Relaxed structures: Sr2AlTaO6

In Sr2AlTaO6, one Al atom in 4 was replaced by Mn, Ag or Pt. All runs used one cell of 40 atoms, in which the atoms and the lattice relaxed.

Mn substituting for Al in Sr2AlTaO6 (Fm-3m), 1 in 4, spin-polarized, relaxed in r2SCAN (VASP):
40
Lattice="0.0011 -7.8261 -0.0009 0.0038 0.0009 7.8297 -7.8349 0.0011 -0.0038" pbc="T T T"
O -1.959 -7.736 0.028
O -5.836 -3.83 -0.001
O -3.831 -1.995 0.042
O -7.739 -5.863 0.142
O -3.904 -3.965 1.917
O -3.946 -7.777 1.984
Sr -5.858 -5.863 1.961
Sr -1.961 -5.863 1.953
O -0.008 -3.775 1.986
Sr -5.857 -1.966 1.958
Sr -1.958 -1.961 1.953
O -7.797 -0.156 1.955
O -0.02 -5.835 3.766
O -5.834 -7.8 3.937
Al -7.83 -3.914 3.904
O -5.902 -3.94 3.894
Ta -3.912 -3.914 3.906
O -1.922 -3.889 3.918
O -3.939 -1.926 3.856
Ta -7.83 -0.001 3.904
Al -3.913 -0.001 3.906
O -1.991 -0.029 3.875
O -3.886 -5.902 3.956
O -7.804 -1.994 4.045
O -7.817 -4.054 5.825
O -3.878 -0.052 5.827
O -0.028 -7.672 5.857
Sr -5.866 -5.867 5.858
Sr -1.968 -5.863 5.853
O -3.921 -3.864 5.895
Sr -5.863 -1.966 5.858
Sr -1.967 -1.966 5.85
O -0.085 -1.966 7.669
O -3.994 -5.834 7.769
O -1.988 -3.999 7.813
Ta -7.828 -3.913 7.819
Al -3.91 -3.914 7.821
O -5.865 -0.092 7.783
Mn -7.828 0 7.819
Ta -3.911 -0.001 7.821

Ag substituting for Al in Sr2AlTaO6 (Fm-3m), 1 in 4, relaxed in r2SCAN (VASP):
{"group": "R-3", "cell": {"a": 11.155, "c": 13.604}, "sites": [["Ag", "3b", 0, 0, 0.5], ["Al", "9d", 0, 0.5, 0.5], ["O", "18f", 0.0041, 0.738, 0.2412], ["O", "18f", 0.0094, 0.7695, 0.7451], ["O", "18f", 0.0573, 0.8848, 0.4132], ["O", "18f", 0.0804, 0.169, 0.9157], ["Sr", "6c", 0, 0, 0.2508], ["Sr", "18f", 0.0071, 0.5024, 0.7501], ["Ta", "3a", 0, 0, 0], ["Ta", "9e", 0, 0.5, 0]]}

Ag substituting for Al in Sr2AlTaO6 (Fm-3m), 1 in 4, relaxed in PBEsol (VASP):
{"group": "R-3", "cell": {"a": 11.124, "c": 13.553}, "sites": [["Ag", "3b", 0, 0, 0.5], ["Al", "9d", 0, 0.5, 0.5], ["O", "18f", 0.005, 0.7366, 0.2405], ["O", "18f", 0.0098, 0.7717, 0.7445], ["O", "18f", 0.0541, 0.882, 0.4132], ["O", "18f", 0.0795, 0.1692, 0.9158], ["Sr", "6c", 0, 0, 0.2517], ["Sr", "18f", 0.0079, 0.5023, 0.7503], ["Ta", "3a", 0, 0, 0], ["Ta", "9e", 0, 0.5, 0]]}

Pt substituting for Al in Sr2AlTaO6 (Fm-3m), 1 in 4, spin-polarized, relaxed in r2SCAN (VASP):
40
Lattice="-0.011 -7.8644 0.0118 0.0117 -0.0117 7.8646 -7.866 -0.011 -0.0117" pbc="T T T"
O -2.011 -4.125 0.038
O -3.745 -2.007 0.021
O -7.651 -5.85 0.207
O -5.845 -0.233 0.197
O -3.971 -3.97 1.936
O -3.765 -7.83 2.005
Sr -5.855 -5.889 1.997
Sr -1.971 -5.907 1.964
O -7.845 -3.761 1.994
Sr -5.882 -2.01 2.01
Sr -2.002 -2.021 1.983
O -0.21 -0.216 2.017
O -5.87 -7.847 3.753
O -0.046 -5.866 3.755
Al -3.941 -7.874 3.935
Ta -0.008 -7.868 3.941
Ta -3.935 -3.942 3.929
O -1.942 -3.903 3.902
Al -0.002 -3.936 3.935
O -3.964 -1.949 3.891
O -3.906 -5.934 3.966
O -5.928 -3.98 3.955
O -7.824 -2.017 4.102
O -2 -0.036 4.105
O -7.66 -7.667 5.841
Sr -1.988 -5.873 5.848
Sr -5.868 -5.862 5.875
O -0.026 -4.122 5.863
O -3.899 -3.913 5.922
Sr -5.899 -1.976 5.893
Sr -2.015 -1.994 5.861
O -4.105 -0.053 5.852
O -2.025 -7.65 7.66
O -0.22 -2.033 7.651
O -4.125 -5.876 7.837
O -5.859 -3.758 7.819
Ta -3.935 -7.88 7.867
Pt -0.002 -7.874 7.873
Al -3.929 -3.947 7.861
Ta 0.004 -3.942 7.867

Pt substituting for Al in Sr2AlTaO6 (Fm-3m), 1 in 4, spin-polarized, relaxed in PBEsol (VASP):
40
Lattice="-0.0142 -7.8416 0.0138 0.0146 -0.0138 7.8349 -7.8407 -0.0142 -0.0146" pbc="T T T"
O -3.719 -2.001 0.027
O -2.005 -4.128 0.051
O -7.614 -5.842 0.227
O -5.832 -0.248 0.223
O -3.97 -3.968 1.927
O -3.729 -7.8 1.998
Sr -5.832 -5.875 1.993
Sr -1.96 -5.897 1.952
O -7.811 -3.733 1.985
Sr -5.864 -2.012 2.006
Sr -2 -2.024 1.973
O -0.237 -0.233 2.002
O -5.854 -7.822 3.712
O -0.056 -5.851 3.724
Al -3.93 -7.854 3.92
Ta -0.009 -7.846 3.928
O -5.91 -3.98 3.95
Ta -3.923 -3.933 3.914
O -1.935 -3.886 3.877
Al -0.002 -3.926 3.921
O -3.958 -1.945 3.867
O -3.887 -5.92 3.96
O -7.789 -2.014 4.103
O -1.991 -0.043 4.115
O -7.608 -7.632 5.825
Sr -1.981 -5.853 5.821
O -0.034 -4.133 5.842
Sr -2.014 -1.991 5.834
O -4.116 -0.065 5.829
Sr -5.845 -5.842 5.854
O -3.875 -3.898 5.9
Sr -5.885 -1.969 5.875
O -2.013 -7.617 7.604
O -0.231 -2.023 7.6
Ta -3.922 -7.86 7.838
Pt -0.002 -7.853 7.845
O -4.126 -5.864 7.8
Al -3.915 -3.94 7.831
Ta 0.005 -3.933 7.838
O -5.84 -3.738 7.776
